Relaxed structures from a DFT study of the (21-34) twin boundary in hcp Ru

They can include metastable forms and reference structures, such as a clean host or a free molecule. Learned potentials proposed many of the starting structures, and made any amorphous part.

One form of the boundary (Ru72), relaxed in r2SCAN:
72
Lattice="6.3328 0 0 -2.8688 6.2599 0 0 0 25.1244" pbc="T T T"
Ru 5.032 1.308 0.164
Ru 3.017 3.008 0.384
Ru 0.447 3.251 0.859
Ru -1.568 4.952 1.078
Ru 2.17 5.233 1.517
Ru 3.021 0.675 1.752
Ru 0.443 0.91 2.243
Ru 4.772 2.6 2.436
Ru 2.173 2.896 2.869
Ru 0.154 4.625 3.087
Ru 3.912 4.799 3.564
Ru 4.764 0.236 3.827
Ru 2.182 0.576 4.289
Ru 0.149 2.303 4.47
Ru 3.865 2.439 4.896
Ru 1.906 4.216 5.183
Ru -0.624 4.547 5.585
Ru -2.735 6.217 5.698
Ru 3.887 0.04 6.902
Ru 1.962 1.884 6.902
Ru -0.682 2.155 6.902
Ru 3.679 3.826 6.902
Ru -2.735 6.217 8.106
Ru -0.624 4.547 8.22
Ru 1.906 4.216 8.621
Ru 3.865 2.439 8.909
Ru 0.149 2.303 9.335
Ru 2.182 0.576 9.515
Ru 4.764 0.236 9.977
Ru 3.912 4.799 10.241
Ru 0.154 4.625 10.717
Ru 2.173 2.896 10.936
Ru 4.772 2.6 11.369
Ru 0.443 0.91 11.561
Ru 3.021 0.675 12.052
Ru 2.17 5.233 12.287
Ru -1.568 4.952 12.726
Ru 0.447 3.251 12.946
Ru 3.017 3.008 13.421
Ru 5.032 1.308 13.64
Ru 1.294 1.027 14.079
Ru 0.443 5.585 14.314
Ru 3.021 5.35 14.805
Ru -1.308 3.66 14.998
Ru 1.291 3.364 15.431
Ru 3.309 1.635 15.65
Ru -0.448 1.461 16.126
Ru -1.3 6.024 16.389
Ru 1.282 5.684 16.851
Ru 3.315 3.957 17.032
Ru -0.401 3.821 17.458
Ru 1.558 2.044 17.745
Ru 4.088 1.713 18.147
Ru 6.199 0.042 18.26
Ru -0.215 2.434 19.464
Ru 4.146 4.105 19.464
Ru 1.502 4.376 19.464
Ru -0.423 6.22 19.464
Ru 6.199 0.042 20.669
Ru 4.088 1.713 20.782
Ru 1.558 2.044 21.184
Ru -0.401 3.821 21.471
Ru 3.315 3.957 21.897
Ru 1.282 5.684 22.078
Ru -1.3 6.024 22.539
Ru -0.448 1.461 22.803
Ru 3.309 1.635 23.279
Ru 1.291 3.364 23.498
Ru -1.308 3.66 23.931
Ru 3.021 5.35 24.123
Ru 0.443 5.585 24.615
Ru 1.294 1.027 24.849

One form of the boundary (Ru146), relaxed in r2SCAN:
146
Lattice="6.3328 0 0 0.5952 12.5198 0 0 0 25.4184" pbc="T T T"
Ru 5.038 1.302 0.154
Ru 2.156 7.57 0.16
Ru 3.033 3 0.363
Ru 6.471 9.268 0.382
Ru 0.457 3.252 0.835
Ru 3.895 9.52 0.853
Ru 4.772 4.95 1.056
Ru 1.889 11.218 1.062
Ru 2.168 5.235 1.511
Ru 5.635 11.49 1.502
Ru 3.031 0.665 1.742
Ru 6.48 6.935 1.728
Ru 0.458 0.916 2.229
Ru 3.903 7.182 2.241
Ru 4.784 2.605 2.425
Ru 1.881 8.869 2.436
Ru 2.187 2.864 2.824
Ru 5.606 9.163 2.868
Ru 6.494 4.602 3.083
Ru 3.616 10.888 3.093
Ru 3.917 4.798 3.53
Ru 1.051 11.08 3.558
Ru 4.784 0.269 3.793
Ru 1.904 6.52 3.817
Ru 5.644 6.823 4.202
Ru 2.189 0.566 4.292
Ru 0.165 2.285 4.472
Ru 3.542 8.55 4.511
Ru 3.894 2.433 4.922
Ru 0.932 8.735 4.856
Ru 1.95 4.14 5.112
Ru 5.365 10.596 5.121
Ru 5.715 4.543 5.6
Ru 2.823 10.851 5.628
Ru 3.64 6.159 5.69
Ru 0.733 12.477 5.738
Ru 3.926 0.05 6.963
Ru 2.006 1.874 6.963
Ru 5.681 2.163 6.963
Ru 3.677 3.807 6.963
Ru 1.404 5.722 6.963
Ru 5.685 7.036 6.963
Ru 2.355 8.088 6.963
Ru 4.62 9.118 6.963
Ru 0.77 10.055 6.963
Ru 3.64 6.159 8.235
Ru 0.733 12.477 8.187
Ru 5.715 4.543 8.325
Ru 2.823 10.851 8.297
Ru 1.95 4.14 8.813
Ru 5.365 10.596 8.804
Ru 3.894 2.433 9.003
Ru 0.932 8.735 9.069
Ru 3.542 8.55 9.414
Ru 0.165 2.285 9.453
Ru 2.189 0.566 9.634
Ru 5.644 6.823 9.723
Ru 4.784 0.269 10.132
Ru 1.904 6.52 10.108
Ru 3.917 4.798 10.395
Ru 1.051 11.08 10.368
Ru 6.494 4.602 10.842
Ru 3.616 10.888 10.832
Ru 2.187 2.864 11.101
Ru 5.606 9.163 11.058
Ru 4.784 2.605 11.5
Ru 1.881 8.869 11.489
Ru 0.458 0.916 11.696
Ru 3.903 7.182 11.684
Ru 3.031 0.665 12.183
Ru 6.48 6.935 12.197
Ru 2.168 5.235 12.415
Ru 5.635 11.49 12.424
Ru 4.772 4.95 12.869
Ru 1.889 11.218 12.863
Ru 0.457 3.252 13.091
Ru 3.895 9.52 13.073
Ru 6.471 9.268 13.544
Ru 3.033 3 13.562
Ru 5.038 1.302 13.772
Ru 2.156 7.57 13.766
Ru 1.293 1.03 14.211
Ru 4.759 7.285 14.22
Ru 0.448 5.584 14.437
Ru 3.897 11.854 14.451
Ru 6.47 11.603 14.939
Ru 3.025 5.337 14.95
Ru 5.047 3.65 15.146
Ru 2.144 9.915 15.134
Ru 4.741 9.655 15.533
Ru 1.322 3.357 15.577
Ru 3.312 1.632 15.802
Ru 0.434 7.917 15.792
Ru 3.011 7.722 16.239
Ru 5.877 1.44 16.267
Ru 5.024 6 16.527
Ru 2.144 12.251 16.502
Ru 1.283 5.697 16.912
Ru 4.739 11.954 17.001
Ru 3.386 3.969 17.22
Ru 6.763 10.235 17.182
Ru 5.996 3.785 17.565
Ru 3.034 10.086 17.631
Ru 1.563 1.923 17.831
Ru 4.978 8.38 17.822
Ru 4.105 1.668 18.338
Ru 1.213 7.976 18.309
Ru 6.195 0.043 18.447
Ru 3.288 6.36 18.4
Ru 6.157 2.465 19.672
Ru 2.307 3.402 19.672
Ru 4.573 4.432 19.672
Ru 1.243 5.484 19.672
Ru 5.524 6.798 19.672
Ru 3.25 8.713 19.672
Ru 1.247 10.357 19.672
Ru 4.922 10.646 19.672
Ru 3.002 12.47 19.672
Ru 6.195 0.043 20.896
Ru 3.288 6.36 20.944
Ru 4.105 1.668 21.006
Ru 1.213 7.976 21.035
Ru 1.563 1.923 21.513
Ru 4.978 8.38 21.522
Ru 3.034 10.086 21.712
Ru 5.996 3.785 21.778
Ru 3.386 3.969 22.123
Ru 6.763 10.235 22.162
Ru 4.739 11.954 22.343
Ru 1.283 5.697 22.432
Ru 5.024 6 22.817
Ru 2.144 12.251 22.842
Ru 5.877 1.44 23.077
Ru 3.011 7.722 23.104
Ru 3.312 1.632 23.541
Ru 0.434 7.917 23.552
Ru 1.322 3.357 23.767
Ru 4.741 9.655 23.81
Ru 5.047 3.65 24.198
Ru 2.144 9.915 24.209
Ru 3.025 5.337 24.394
Ru 6.47 11.603 24.405
Ru 0.448 5.584 24.907
Ru 3.897 11.854 24.892
Ru 1.293 1.03 25.133
Ru 4.759 7.285 25.124

One form of the boundary (Ru74), relaxed in r2SCAN:
74
Lattice="6.3328 0 0 -2.8688 6.2599 0 0 0 25.6969" pbc="T T T"
Ru 5.036 1.304 0.211
Ru 3.022 3.002 0.425
Ru 0.442 3.258 0.882
Ru -1.572 4.956 1.096
Ru 2.168 5.233 1.552
Ru 3.024 0.665 1.783
Ru 0.453 0.919 2.282
Ru 4.763 2.612 2.482
Ru 2.156 2.873 2.885
Ru 0.157 4.606 3.139
Ru 3.929 4.818 3.578
Ru 4.788 0.271 3.853
Ru 2.189 0.553 4.297
Ru 0.117 2.266 4.555
Ru 3.835 2.473 4.922
Ru 1.917 4.258 5.091
Ru -0.663 4.565 5.677
Ru -2.71 6.162 5.794
Ru 2.201 0.881 7.078
Ru 5.19 1.835 7.078
Ru 1.009 2.985 7.078
Ru 3.577 3.743 7.078
Ru 1.362 5.745 7.078
Ru -2.71 6.162 8.362
Ru -0.663 4.565 8.479
Ru 1.917 4.258 9.065
Ru 3.835 2.473 9.233
Ru 0.117 2.266 9.6
Ru 2.189 0.553 9.859
Ru 4.788 0.271 10.303
Ru 3.929 4.818 10.577
Ru 0.157 4.606 11.017
Ru 2.156 2.873 11.271
Ru 4.763 2.612 11.674
Ru 0.453 0.919 11.874
Ru 3.024 0.665 12.373
Ru 2.168 5.233 12.603
Ru -1.572 4.956 13.06
Ru 0.442 3.258 13.273
Ru 3.022 3.002 13.731
Ru 5.036 1.304 13.945
Ru 1.296 1.027 14.401
Ru 0.44 5.594 14.631
Ru 3.011 5.341 15.13
Ru -1.3 3.648 15.33
Ru 1.308 3.387 15.733
Ru 3.307 1.653 15.987
Ru -0.465 1.442 16.427
Ru -1.324 5.989 16.701
Ru 1.275 5.706 17.145
Ru 3.347 3.994 17.404
Ru -0.371 3.787 17.771
Ru 1.547 2.002 17.939
Ru 4.127 1.695 18.525
Ru 6.174 0.098 18.642
Ru 2.102 0.515 19.926
Ru -0.113 2.517 19.926
Ru 2.455 3.275 19.926
Ru -1.726 4.425 19.926
Ru 1.263 5.379 19.926
Ru 6.174 0.098 21.211
Ru 4.127 1.695 21.328
Ru 1.547 2.002 21.914
Ru -0.371 3.787 22.082
Ru 3.347 3.994 22.449
Ru 1.275 5.706 22.708
Ru -1.324 5.989 23.151
Ru -0.465 1.442 23.426
Ru 3.307 1.653 23.866
Ru 1.308 3.387 24.12
Ru -1.3 3.648 24.523
Ru 3.011 5.341 24.722
Ru 0.44 5.594 25.222
Ru 1.296 1.027 25.452

One form of the boundary (Ru72), relaxed in r2SCAN:
72
Lattice="6.3328 0 0 -2.8688 6.2599 0 0 0 25.1009" pbc="T T T"
Ru 2.217 2.43 0.114
Ru -0.375 2.711 0.562
Ru 3.927 4.424 0.803
Ru 1.34 4.657 1.255
Ru 2.209 0.095 1.479
Ru 5.956 0.38 1.919
Ru 3.961 2.08 2.142
Ru 1.346 2.323 2.64
Ru -0.654 4.017 2.854
Ru 3.114 4.292 3.271
Ru 1.088 6.002 3.484
Ru -1.543 6.233 4.015
Ru -0.684 1.669 4.291
Ru 3.06 1.916 4.594
Ru 1.093 3.703 4.821
Ru -1.561 3.944 5.403
Ru 2.791 5.545 5.591
Ru 0.145 5.954 5.838
Ru 0.145 2.6 6.733
Ru 2.714 2.557 6.963
Ru 4.714 0.872 7.269
Ru 0.972 0.357 7.577
Ru 0.078 4.911 8.02
Ru 2.696 4.808 8.291
Ru 4.712 3.109 8.57
Ru 0.998 2.743 9.083
Ru 2.988 1.104 9.221
Ru 5.568 0.857 9.731
Ru -1.637 5.437 9.902
Ru 1.004 5.137 10.394
Ru 2.998 3.442 10.627
Ru -0.754 3.184 11.083
Ru 1.243 1.474 11.324
Ru 3.833 1.217 11.731
Ru 2.995 5.767 11.994
Ru -0.749 5.512 12.447
Ru 1.247 3.83 12.665
Ru 3.839 3.548 13.112
Ru -0.463 1.836 13.353
Ru 2.124 1.603 13.805
Ru 1.255 6.165 14.029
Ru -2.492 5.88 14.469
Ru -0.497 4.18 14.692
Ru 2.118 3.937 15.19
Ru 4.118 2.243 15.404
Ru 0.35 1.968 15.822
Ru 2.376 0.258 16.034
Ru 5.007 0.027 16.566
Ru 4.148 4.591 16.841
Ru 0.404 4.344 17.145
Ru 2.371 2.557 17.371
Ru 5.025 2.316 17.954
Ru 0.673 0.715 18.141
Ru 3.319 0.306 18.389
Ru 3.319 3.66 19.284
Ru 0.75 3.703 19.513
Ru -1.25 5.387 19.82
Ru 2.492 5.903 20.128
Ru 3.386 1.349 20.57
Ru 0.768 1.452 20.842
Ru -1.248 3.151 21.12
Ru 2.466 3.517 21.633
Ru 0.476 5.156 21.772
Ru -2.104 5.403 22.282
Ru 5.101 0.822 22.453
Ru 2.46 1.123 22.944
Ru 0.466 2.817 23.178
Ru 4.218 3.076 23.633
Ru 2.221 4.786 23.874
Ru -0.369 5.043 24.281
Ru 0.469 0.493 24.544
Ru 4.213 0.748 24.998

The cleaved cell (Ru72, net moment 1.3 μB), relaxed in r2SCAN with forces of up to 0.11 eV/Å left:
72
Lattice="6.3328 0 0 -2.8688 6.2599 0 0 0 38.1244" pbc="T T F"
Ru -2.687 6.099 7.036
Ru -0.669 4.473 7.276
Ru 1.851 4.253 7.637
Ru 3.919 2.54 7.89
Ru 0.151 2.213 8.216
Ru 2.165 0.577 8.455
Ru 4.761 0.268 8.886
Ru 3.888 4.81 9.171
Ru 0.173 4.606 9.632
Ru 2.179 2.883 9.802
Ru 4.769 2.616 10.27
Ru 0.459 0.924 10.49
Ru 3.03 0.666 10.96
Ru 2.179 5.248 11.209
Ru -1.574 4.964 11.649
Ru 0.44 3.261 11.868
Ru 3.024 3.009 12.326
Ru 5.036 1.307 12.545
Ru 1.303 1.033 13.003
Ru 0.451 5.586 13.236
Ru 3.023 5.352 13.725
Ru -1.308 3.67 13.905
Ru 1.291 3.37 14.344
Ru 3.309 1.641 14.567
Ru -0.446 1.469 15.037
Ru -1.301 6.03 15.306
Ru 1.285 5.689 15.763
Ru 3.323 3.957 15.948
Ru -0.394 3.821 16.37
Ru 1.565 2.048 16.657
Ru 4.092 1.716 17.066
Ru 6.199 0.045 17.176
Ru -0.207 2.44 18.379
Ru 4.152 4.117 18.379
Ru 1.501 4.386 18.386
Ru -0.415 6.228 18.386
Ru 6.21 0.05 19.586
Ru 4.098 1.724 19.7
Ru 1.563 2.05 20.099
Ru -0.397 3.821 20.389
Ru 3.323 3.963 20.812
Ru 1.289 5.69 20.99
Ru -1.293 6.029 21.462
Ru -0.438 1.465 21.718
Ru 3.321 1.636 22.192
Ru 1.296 3.372 22.42
Ru -1.308 3.665 22.851
Ru 3.024 5.353 23.05
Ru 0.443 5.593 23.527
Ru 1.294 1.041 23.76
Ru 5.038 1.315 24.208
Ru 3.027 3.008 24.426
Ru 0.451 3.259 24.895
Ru -1.562 4.96 25.115
Ru 2.175 5.23 25.577
Ru 3.032 0.665 25.792
Ru 0.441 0.927 26.253
Ru 4.759 2.627 26.475
Ru 2.181 2.904 26.922
Ru 0.167 4.588 27.163
Ru 3.927 4.85 27.629
Ru 4.771 0.279 27.848
Ru 2.18 0.55 28.318
Ru 0.171 2.273 28.496
Ru 3.895 2.47 28.955
Ru 1.893 4.19 29.237
Ru -0.703 4.5 29.669
Ru -2.715 6.137 29.906
Ru 3.921 0.204 30.227
Ru 1.852 1.917 30.486
Ru -0.671 2.133 30.851
Ru 3.646 3.765 31.088

The cleaved cell (Ru72, net moment 1.2 μB), relaxed in r2SCAN:
72
Lattice="6.3328 0 0 -2.8688 6.2599 0 0 0 38.1244" pbc="T T F"
Ru -2.732 6.226 6.841
Ru 1.879 4.17 7.428
Ru 3.873 2.493 7.64
Ru 0.117 2.254 8.035
Ru 2.158 0.605 8.22
Ru 4.714 0.22 8.615
Ru 3.862 4.819 8.886
Ru 0.141 4.58 9.317
Ru 2.152 2.861 9.571
Ru 4.737 2.619 10.017
Ru 0.429 0.905 10.221
Ru 2.997 0.659 10.717
Ru 2.153 5.225 10.936
Ru -1.604 4.956 11.378
Ru 0.409 3.259 11.602
Ru 2.99 2.997 12.073
Ru 5.002 1.306 12.287
Ru 1.259 1.03 12.731
Ru 0.422 5.573 12.965
Ru 2.994 5.34 13.463
Ru -1.335 3.656 13.649
Ru 1.265 3.361 14.087
Ru 3.283 1.628 14.308
Ru -0.475 1.46 14.782
Ru -1.34 6.025 15.026
Ru 1.257 5.675 15.496
Ru 3.296 3.946 15.689
Ru -0.421 3.821 16.112
Ru 1.534 2.028 16.396
Ru 4.055 1.69 16.816
Ru 6.17 0.032 16.911
Ru -0.234 2.44 18.115
Ru 4.123 4.111 18.117
Ru 1.481 4.38 18.15
Ru -0.441 6.219 18.242
Ru 6.188 0.063 19.324
Ru 4.083 1.748 19.451
Ru 1.538 2.071 19.84
Ru -0.418 3.834 20.123
Ru 3.298 3.982 20.559
Ru 1.268 5.707 20.73
Ru -1.306 6.039 21.186
Ru -0.459 1.476 21.463
Ru 3.303 1.654 21.935
Ru 1.276 3.383 22.156
Ru -1.322 3.68 22.589
Ru 3.01 5.368 22.79
Ru 0.429 5.606 23.264
Ru 1.274 1.054 23.503
Ru 5.017 1.33 23.949
Ru 3.009 3.026 24.168
Ru 0.434 3.275 24.632
Ru -1.579 4.976 24.853
Ru 2.157 5.25 25.315
Ru 3.023 0.677 25.531
Ru 0.426 0.937 25.996
Ru 4.742 2.649 26.214
Ru 2.16 2.909 26.661
Ru 0.149 4.602 26.884
Ru 3.894 4.881 27.35
Ru 4.753 0.306 27.609
Ru 2.169 0.558 28.051
Ru 0.145 2.274 28.247
Ru 3.895 2.529 28.715
Ru 1.868 4.225 28.941
Ru -0.699 4.487 29.411
Ru -2.717 6.162 29.657
Ru 3.882 0.193 30.048
Ru 1.851 1.918 30.251
Ru -0.674 2.173 30.614
Ru 3.572 3.837 30.854
Ru 1.017 4.11 31.283
